Relaxed structures from a DFT study of a Ga dangling bond (backed by three N) near the interface of SiO2 on the polar faces of GaN

They can include metastable forms and reference structures, such as a clean host or a free molecule. Learned potentials proposed many of the starting structures, and made any amorphous part.

A periodic cell (Ga158H11N150O146Si66, charge -1), relaxed in HSE06:
531
Lattice="11.0371 11.4701 0 -11.9201 11.4701 0 0.483 -0.349 25.1699" pbc="T T T"
N -9.174 8.861 0.445
N 2.304 8.862 0.441
N -3.021 7.219 0.511
N -3.461 18.687 0.511
N -6.887 11.127 0.616
N 4.593 11.127 0.612
N -2.099 4.197 0.701
N 3.223 5.744 0.716
N 0.118 6.492 0.719
N -6.068 8.024 0.697
N 5.411 8.023 0.694
N -2.54 15.667 0.706
N -5.673 16.361 0.748
N 5.806 16.363 0.748
N 2.782 17.215 0.723
N -0.322 17.963 0.726
N -0.77 9.577 0.828
N -1.211 21.046 0.83
N -1.168 1.201 0.91
N 1.008 3.48 0.851
N -3.762 10.366 0.853
N 7.718 10.364 0.851
N -10.03 11.942 0.851
N 1.448 11.944 0.852
N -1.609 12.673 0.912
N -4.725 13.408 0.906
N 6.753 13.407 0.904
N 0.567 14.951 0.856
N -7.811 14.201 0.969
N 3.668 14.203 0.97
Ga -7.406 9.361 1.229
Ga 4.072 9.36 1.225
Ga -3.466 5.446 1.267
Ga 1.88 7.074 1.268
Ga -1.224 7.749 1.258
Ga -4.281 8.559 1.332
Ga 7.198 8.558 1.331
Ga -10.45 10.1 1.322
Ga 1.028 10.101 1.321
Ga -3.909 16.916 1.27
Ga 1.44 18.544 1.274
Ga -1.666 19.218 1.261
Ga -2.504 2.445 1.441
Ga 2.762 4.006 1.438
Ga -0.357 4.751 1.365
Ga 4.996 6.213 1.374
Ga -5.164 11.597 1.397
Ga 6.315 11.596 1.394
Ga -8.203 12.365 1.364
Ga 3.276 12.365 1.361
Ga -2.946 13.916 1.444
Ga 2.321 15.476 1.442
Ga -0.799 16.221 1.371
Ga 4.556 17.684 1.379
Ga 0.561 1.715 1.501
Ga -2.026 10.902 1.497
Ga 9.453 10.901 1.498
Ga 0.12 13.185 1.504
Ga -6.044 14.668 1.531
Ga 5.436 14.668 1.53
N 1.895 7.056 3.244
N -1.231 7.785 3.24
N -7.39 9.327 3.224
N 4.089 9.327 3.218
N -1.672 19.255 3.246
N -0.336 4.733 3.317
N -3.423 5.506 3.252
N -6.495 6.266 3.316
N 4.983 6.265 3.31
N -4.292 8.546 3.28
N 7.187 8.544 3.279
N -10.459 10.078 3.281
N 1.019 10.08 3.277
N 6.308 11.6 3.348
N -8.245 12.37 3.336
N 3.234 12.37 3.333
N -0.777 16.204 3.324
N -3.866 16.976 3.256
N 1.455 18.526 3.252
N 0.58 1.685 3.417
N 2.764 3.987 3.366
N -2.065 10.856 3.416
N 9.414 10.854 3.417
N -5.172 11.601 3.351
N 0.138 13.158 3.42
N -2.972 13.919 3.392
N 8.507 13.917 3.388
N -6.056 14.672 3.44
N 5.424 14.672 3.44
N 2.322 15.458 3.372
Ga 3.212 5.78 3.949
Ga 0.118 6.532 3.903
Ga -2.974 7.27 3.938
Ga -6.066 8.058 3.929
Ga 5.41 8.057 3.925
Ga -9.132 8.825 3.934
Ga 2.345 8.824 3.93
Ga -0.74 9.55 3.945
Ga -0.325 18.002 3.908
Ga -3.418 18.74 3.94
Ga -1.181 21.019 3.949
Ga -1.194 1.179 4.025
Ga 0.997 3.483 3.995
Ga -2.108 4.25 3.963
Ga -5.164 5.007 3.984
Ga -3.845 10.324 3.975
Ga 7.632 10.323 3.974
Ga -6.938 11.088 3.966
Ga 4.54 11.087 3.963
Ga -10.013 11.856 3.968
Ga 1.467 11.856 3.966
Ga -1.635 12.65 4.027
Ga -4.734 13.381 4.014
Ga 6.746 13.38 4.013
Ga -7.841 14.161 4.006
Ga 3.64 14.158 4.007
Ga 0.555 14.953 4.001
Ga -2.55 15.721 3.967
Ga -5.61 16.478 3.985
Ga 2.773 17.249 3.953
N 0.996 3.464 5.919
N -2.114 4.249 5.906
N -5.175 5.007 5.927
N 3.225 5.768 5.887
N 0.124 6.526 5.866
N -2.976 7.28 5.894
N -6.053 8.054 5.897
N 5.423 8.052 5.889
N -9.129 8.831 5.893
N 2.348 8.832 5.882
N -0.735 9.562 5.888
N -3.846 10.326 5.925
N 7.632 10.325 5.924
N -6.936 11.093 5.925
N 4.543 11.094 5.919
N -10.028 11.853 5.916
N 1.452 11.858 5.912
N -4.75 13.391 5.946
N 6.73 13.389 5.944
N 0.553 14.938 5.928
N -2.554 15.721 5.914
N -5.621 16.479 5.927
N 2.786 17.237 5.895
N -0.317 17.997 5.877
N -3.418 18.751 5.899
N -1.175 21.029 5.898
N -1.637 12.639 5.968
N 9.842 12.636 5.966
N -7.846 14.169 5.95
N 3.635 14.168 5.952
Ga -0.333 4.734 6.523
Ga 1.903 7.043 6.507
Ga -1.209 7.795 6.533
Ga -2.065 10.822 6.545
Ga 9.411 10.822 6.544
Ga -2.984 13.927 6.538
Ga 8.496 13.927 6.537
Ga -0.776 16.205 6.531
Ga 1.463 18.511 6.505
Ga -1.654 19.264 6.537
Ga 0.592 1.677 6.564
Ga 2.745 4.003 6.559
Ga -3.424 5.515 6.596
Ga 4.974 6.277 6.579
Ga -4.288 8.548 6.575
Ga 7.181 8.549 6.571
Ga -7.366 9.314 6.575
Ga 4.109 9.313 6.57
Ga 1.012 10.083 6.568
Ga -5.166 11.602 6.569
Ga 6.31 11.601 6.568
Ga -8.272 12.369 6.556
Ga 3.207 12.365 6.557
Ga 0.152 13.145 6.566
Ga -6.067 14.693 6.558
Ga 5.416 14.691 6.558
Ga 2.307 15.467 6.557
Ga -3.874 16.984 6.595
Ga 4.543 17.745 6.574
Ga 0.572 21.554 6.573
N 1.921 7.047 8.422
N 1.486 18.513 8.43
N 0.604 1.661 8.514
N 2.712 4.014 8.491
N -0.342 4.704 8.451
N 4.976 6.274 8.536
N -1.218 7.804 8.475
N -4.276 8.553 8.537
N 7.195 8.555 8.531
N -7.35 9.313 8.547
N 4.129 9.314 8.53
N 1.009 10.095 8.527
N -2.049 10.815 8.488
N 9.432 10.806 8.49
N -5.158 11.609 8.521
N 6.321 11.607 8.519
N -8.28 12.371 8.502
N 3.2 12.371 8.503
N 0.163 13.139 8.517
N -3.003 13.927 8.462
N 8.478 13.922 8.459
N -6.08 14.702 8.501
N 5.403 14.7 8.502
N 2.276 15.48 8.495
N -0.783 16.186 8.472
N 4.548 17.741 8.534
N -1.66 19.266 8.488
N 0.574 21.557 8.545
N -3.444 5.513 8.555
N -3.896 16.98 8.554
Ga 0.154 6.515 9.002
Ga -1.654 12.644 9.009
Ga 9.825 12.641 9.008
Ga -0.285 17.989 8.997
Ga -2.102 4.221 9.128
Ga 2.326 8.794 9.149
Ga -6.934 11.134 9.121
Ga 4.543 11.124 9.123
Ga -4.761 13.421 9.127
Ga 6.723 13.416 9.129
Ga -7.879 14.206 9.06
Ga 3.609 14.195 9.06
Ga -2.555 15.693 9.127
Ga 1.892 20.263 9.137
Ga 0.972 3.459 9.177
Ga 3.191 5.784 9.214
Ga -2.949 7.284 9.213
Ga -6.011 8.023 9.205
Ga 5.452 8.026 9.205
Ga -0.728 9.544 9.202
Ga -3.804 10.341 9.165
Ga 7.67 10.338 9.163
Ga -10.015 11.863 9.22
Ga 1.463 11.856 9.225
Ga 0.532 14.928 9.182
Ga -5.672 16.461 9.246
Ga 5.829 16.455 9.242
Ga 2.775 17.24 9.174
Ga -3.415 18.752 9.197
Ga -1.174 21.012 9.201
N 0.191 6.485 10.845
N 9.791 12.644 10.883
N -1.692 12.664 10.884
N -7.936 14.223 10.939
N 3.548 14.229 10.944
N -0.22 17.991 10.862
N -2.131 4.191 11.06
N 3.21 5.759 11.123
N 2.374 8.843 11.062
N -3.74 10.373 11.11
N 7.742 10.365 11.109
N -6.946 11.148 11.101
N 4.546 11.156 11.102
N -4.801 13.429 11.073
N 6.686 13.424 11.074
N -2.568 15.681 11.063
N 2.788 17.234 11.096
N 1.935 20.267 11.083
N 0.893 3.41 11.186
N -2.949 7.276 11.191
N -5.989 8.05 11.222
N 5.482 8.056 11.22
N -0.687 9.504 11.226
N 0.453 14.905 11.201
N -3.413 18.74 11.174
N -1.127 20.952 11.239
N -9.991 11.865 11.274
N 1.481 11.886 11.271
N -5.709 16.431 11.255
N 5.781 16.426 11.253
Ga -7.346 9.337 11.457
Ga 4.113 9.34 11.462
Ga -0.372 4.832 11.591
Ga -0.82 16.314 11.595
Ga 0.437 1.571 11.678
Ga -1.076 7.596 11.689
Ga -1.935 10.911 11.66
Ga 9.539 10.903 11.666
Ga -5.124 11.632 11.689
Ga 6.357 11.629 11.691
Ga -8.177 12.519 11.722
Ga 3.298 12.509 11.711
Ga -0.008 13.044 11.686
Ga -3.004 13.889 11.654
Ga 8.482 13.88 11.656
Ga -6.211 14.596 11.711
Ga 5.282 14.587 11.719
Ga -1.575 19.066 11.657
Ga 2.701 4.008 11.786
Ga -3.443 5.452 11.769
Ga 2.274 15.465 11.78
Ga -3.911 16.92 11.769
Ga 1.454 18.467 11.772
Ga -4.193 8.618 11.88
Ga 7.26 8.619 11.876
Ga 1.105 10.016 11.909
Ga 0.655 21.499 11.912
Ga 4.875 6.276 11.96
Ga 4.477 17.736 11.953
Ga 1.832 7.009 12.074
O -0.839 5.968 13.074
O -1.289 17.516 13.052
O -0.973 11.813 13.171
O 10.525 11.789 13.169
O -7.048 13.524 13.203
O 4.448 13.535 13.205
H 2.699 3.819 13.308
H 2.276 15.406 13.31
H 1.236 18.406 13.287
O -5.28 11.325 13.433
O 6.227 11.33 13.439
O -2.978 13.482 13.421
O 8.525 13.459 13.42
O -3.301 5.289 13.562
O -3.726 16.767 13.559
O -4.088 8.96 13.672
O 7.408 8.956 13.667
O -9.997 9.751 13.657
O 1.498 9.872 13.671
O 4.814 6.387 13.797
O 4.338 17.851 13.78
Si -1.879 5.545 14.249
Si -2.101 12.411 14.236
Si 9.401 12.393 14.239
Si -2.31 17.051 14.24
Si -4.41 10.377 14.388
Si 7.088 10.372 14.389
O -2.989 11.141 14.734
O 8.517 11.121 14.739
Si -6.977 13.892 14.804
Si 4.52 13.889 14.809
O 3.124 8.065 14.911
Si -9.101 9.478 14.949
Si 2.384 9.501 14.942
O -5.874 15.099 14.883
O 5.621 15.095 14.902
O 2.706 19.529 14.943
O -1.385 4.228 15.021
O -7.937 10.618 14.974
O 3.575 10.612 14.993
O -1.761 15.735 14.975
Si 3.912 6.67 15.104
Si 3.484 18.126 15.12
O 2.81 5.473 15.291
O -1.865 6.806 15.272
O -8.423 14.375 15.341
O 3.069 14.373 15.332
O 2.372 16.939 15.32
O -2.308 18.297 15.275
O -0.879 1.663 15.461
O -1.345 13.156 15.456
O 0.966 3.502 15.688
O -5.373 10.253 15.701
O 6.134 10.254 15.708
O -6.514 12.663 15.735
O 4.985 12.664 15.741
O 0.541 14.955 15.703
Si -0.593 3.184 15.949
Si 2.479 4.023 15.916
Si -1.029 14.672 15.937
Si 2.053 15.478 15.93
Si -6.743 11.074 15.974
Si 4.763 11.073 15.986
O -4.564 17.31 16.031
O -4.104 5.813 16.056
Si -5.154 15.783 16.163
Si 6.34 15.759 16.191
O 1.529 9.572 16.303
O 1.07 21.03 16.298
Si -2.953 6.92 16.442
Si -3.411 18.405 16.437
O -6.69 6.752 16.534
O 4.758 6.771 16.534
O -3.288 8.496 16.672
O 8.183 8.51 16.674
O 7.457 14.736 16.742
O -4.022 14.773 16.704
O -0.984 9.853 16.861
O -1.433 21.333 16.87
O -6.301 15.909 17.304
O 5.188 15.891 17.327
O -1.125 3.302 17.494
O 2.611 4.133 17.501
Si -2.46 9.631 17.493
Si 0.491 9.583 17.506
Si 9.011 9.64 17.503
O -7.232 10.793 17.489
O 4.283 10.8 17.506
O -1.579 14.807 17.473
O 2.194 15.576 17.515
Si 0.041 21.05 17.51
O -3.371 10.953 17.686
O 8.102 10.962 17.71
Si 5.259 5.93 17.846
O -2.357 6.449 17.871
Si 4.834 17.387 17.857
O -2.816 17.92 17.86
Si -3.109 14.667 18.044
Si -2.653 3.18 18.073
O 0.532 8.162 18.306
O 0.08 19.627 18.305
O -10.574 10.781 18.53
O 0.897 10.788 18.53
O -4.873 6.412 18.693
O 6.593 6.421 18.682
O -3.364 13.28 18.812
Si 2.744 4.86 18.913
O 4.061 5.809 18.92
O 8.134 13.276 18.867
Si 2.312 16.325 18.918
O 3.625 17.28 18.92
O -2.1 9.192 19.016
O 9.372 9.185 19.021
Si -7.038 11.271 19.021
Si 4.45 11.282 19.037
Si -3.911 11.774 18.989
Si 7.572 11.775 19.024
O -3.107 4.35 19.109
Si -3.338 5.956 19.064
O -3.57 15.821 19.095
Si -3.796 17.429 19.055
O 1.457 5.792 19.219
O -5.497 11.718 19.158
O 5.986 11.738 19.198
O 1.021 17.259 19.199
O -7.923 12.607 19.278
O 3.554 12.613 19.283
Si 0.991 7.293 19.597
Si 0.546 18.754 19.59
O 2.904 3.636 19.936
O -7.454 10.028 20.003
O 4.029 10.036 20.013
O 2.465 15.114 19.955
Si -10.722 11.317 20.057
Si 0.754 11.321 20.058
O 2.269 8.035 20.246
O 1.821 19.5 20.241
O 1.654 1.383 20.279
O -3.319 11.084 20.336
O 1.21 12.859 20.281
Si -8.788 13.554 20.277
Si 2.689 13.557 20.284
Si -2.043 10.102 20.36
Si 9.44 10.091 20.367
O 8.159 11.064 20.363
O -3.325 18.085 20.446
O -2.877 6.618 20.454
O -0.779 11.094 20.49
O 10.701 11.089 20.483
O -0.249 7.138 20.65
O -0.692 18.581 20.643
Si -8.61 9.357 20.937
Si 2.871 9.364 20.941
O -9.796 10.447 21.046
O 1.682 10.452 21.045
Si -1.712 7.365 21.294
Si -2.153 18.819 21.29
O -2.003 8.949 21.475
O -2.424 20.405 21.477
O -7.954 13.656 21.654
O 3.521 13.655 21.662
O -6.572 11.513 22.352
O 4.91 11.515 22.354
O -8.235 8.916 22.46
O 3.245 8.926 22.466
O -1.829 6.764 22.819
Si -7.091 12.953 22.804
Si 4.388 12.952 22.809
O -2.274 18.22 22.814
O -5.754 8.967 23.425
O 5.732 8.965 23.42
O 4.933 4.498 23.499
O -0.419 4.609 23.545
O 1.136 7.651 23.52
O 4.492 15.971 23.501
O 0.694 19.119 23.525
O -1.683 2.243 23.616
O -3.112 4.418 23.639
O 2.338 5.05 23.562
O -5.884 13.722 23.569
O -2.125 13.713 23.619
O 5.594 13.726 23.572
O -3.553 15.887 23.643
O -0.859 16.078 23.551
O 1.897 16.519 23.569
O 1.121 1.178 23.741
O -4.504 6.574 23.662
O 6.976 6.572 23.661
O 0.68 12.653 23.742
O 4.277 6.923 23.813
O -3.164 8.646 23.836
O 8.324 8.641 23.833
Si 2.302 8.702 23.786
Ga -5.877 10.706 23.795
O -1.573 10.66 23.841
Ga 5.604 10.704 23.794
O 9.908 10.657 23.839
O -4.133 11.229 23.821
O 7.348 11.225 23.82
O 3.833 18.395 23.819
Si 1.864 20.169 23.785
Ga 0.775 5.902 23.932
Si -2.952 7.062 23.944
O -9.805 10.203 23.875
O 1.664 10.205 23.877
O -8.227 12.523 23.947
Ga 0.334 17.371 23.938
Si -3.391 18.527 23.942
Si -1.683 3.779 24.049
O 3.254 12.519 23.952
Ga -5.314 15.481 23.968
Ga 6.165 15.484 23.969
Ga -0.624 0.898 24.108
Si 3.785 5.393 24.092
Si -5.741 7.567 24.1
Si 5.739 7.566 24.097
Ga -1.065 12.369 24.11
Si -2.124 15.249 24.053
Si 3.343 16.864 24.098
Si -3.036 10.175 24.258
Si 8.445 10.171 24.256
Si -9.601 11.751 24.265
Si 1.876 11.752 24.266
H 1.501 3.075 25
H -0.343 9.35 24.984
H 7.207 13.023 25.05
H 1.06 14.548 25.005
H -0.784 20.818 24.986
H -4.271 13.023 25.052
H -7.248 13.866 25.125
H 4.23 13.871 25.126
